Relaxed surfaces of Sc2BC2 (I4/mmm)

Miller indices refer to the conventional cell with roughly a = 3.3 Å, c = 10.7 Å. A slab's termination, or an adsorbate's site, needn't be the most stable one. Unless it was free, the lattice is the bulk crystal's, which may come from another functional.

A (110) slab (6 B, 12 C and 12 Sc atoms), relaxed in r2SCAN:
30
Lattice="4.7146 0 0 -2.3573 5.3276 0 0 0 26.6865" pbc="T T F"
B 0 0 7.394
C 0 1.473 7.426
C 2.357 3.855 7.426
Sc 2.357 1.669 7.529
Sc 0 3.658 7.529
B 2.357 0 9.805
C 2.357 1.483 9.792
Sc 0 1.618 9.833
Sc 2.357 3.71 9.833
C 0 3.845 9.792
B 0 0 12.149
C 0 1.479 12.168
Sc 2.357 1.623 12.168
Sc 0 3.705 12.168
C 2.357 3.849 12.168
B 2.357 0 14.538
C 2.357 1.479 14.518
Sc 0 1.623 14.519
Sc 2.357 3.705 14.519
C 0 3.849 14.518
B 0 0 16.882
C 0 1.483 16.895
Sc 2.357 1.618 16.854
Sc 0 3.71 16.854
C 2.357 3.845 16.895
Sc 0 1.669 19.158
Sc 2.357 3.658 19.158
B 2.357 0 19.293
C 2.357 1.473 19.26
C 0 3.855 19.26
